Computed properties of Na2LiFeH6 (P-3m1)

Na2LiFeH6 was modelled from Na2LiCoH6 (P-3m1; itself a constructed crystal) by replacing Co by Fe.

The geometry is from PBEsol (VASP, 520 eV cutoff) under symmetry constraints. Single-point runs followed with MN15-L (VASP). Values from the machine-learned potential MACE-MPA-0 follow a separate relaxation.

Computing times, on virtual CPUs of a shared Intel Xeon server
Method | k-points | One run
PBEsol (VASP) | 7×7×7 | not given
MN15-L (VASP) | 7×7×7 | not given
RPA@PBEsol (VASP) | n/a | not given
MACE-MPA-0 | n/a | under 1 s on 1 CPU
PBEsol+DMFT (w2dynamics) | 8×10×10 | 16 min on 6 CPUs
One run is the wall time to compute the 10-atom cell from scratch, at fixed geometry with those k-points, plus any analysis of its bands, orbitals and charges, which differs between methods. The RPA's time for a cell covers about twenty starts of its program, on the primitive cell and several k-meshes, which count as one run. DMFT's k-points and times are for primitive cells, which can have fewer atoms, and one run covers its bands and all the iterations of its loop.

MN15-L is a nonseparable meta-GGA of the Minnesota family, fitted mostly to molecules. Bulk Na2LiFeH6 was computed with parallel spins. At its relaxed geometry under PBEsol, the lower of two antiparallel starts ends within 15 meV per magnetic atom, so the true order is left open.

Formation energy (eV/atom): PBEsol gives −0.210, MACE-MPA-0 gives −0.240
Spin moment per atom (μB): PBEsol gives 0.10, MN15-L gives 0.10
Volume per atom (Å³): PBEsol gives 10.67, MACE-MPA-0 gives 10.91
Bulk modulus (GPa): MACE-MPA-0 gives 29

It has no band gap in PBEsol, and the states at the Fermi level are mainly Fe d. The hybrid HSE06 in the program VASP has no result, as it failed a test of convergence. Dynamical mean-field theory (PBEsol+DMFT in w2dynamics; U = 6.6 eV and J = 0.82 eV on Fe d) describes the paramagnet at 600 K. Such results depend on U and J, and a gap is typically 0.6 eV off. The paramagnet is an insulator, whose states are 96% Fe d just below the gap and 94% just above. It has a gap of about 0.8 eV and unscreened d moments of up to 1.1 μB.

At 0 K, PBEsol finds a vibration that is very soft or unstable. The RPA's numerical error is about 5 meV per atom in a crystal with a clear gap and 15 in one without (40 in a magnetic metal), or at times three times that, so it doesn't resolve smaller differences. Its formation energies count from magnetic elements whose own energies can be 0.1 to 0.2 eV per atom off. In RPA@PBEsol (VASP), at the PBEsol geometry and so with some strain energy, this crystal's formation energy from the elements is −0.191 eV/atom.

The crystal is trigonal (P-3m1). Its primitive cell in JSON:
{"lattice_angstrom": [[5.0571, 0.0, 0.0], [-2.5285, 4.3796, 0.0], [0.0, 0.0, 4.8186]], "species": ["H", "H", "H", "H", "H", "H", "Li", "Na", "Na", "Fe"], "fractional": [[0.2905, 0.1453, 0.6979], [0.7095, 0.8547, 0.3021], [0.8547, 0.1453, 0.6979], [0.1453, 0.8547, 0.3021], [0.8547, 0.7095, 0.6979], [0.1453, 0.2905, 0.3021], [0.0, 0.0, 0.0], [0.6667, 0.3333, 0.3406], [0.3333, 0.6667, 0.6594], [0.0, 0.0, 0.5]]}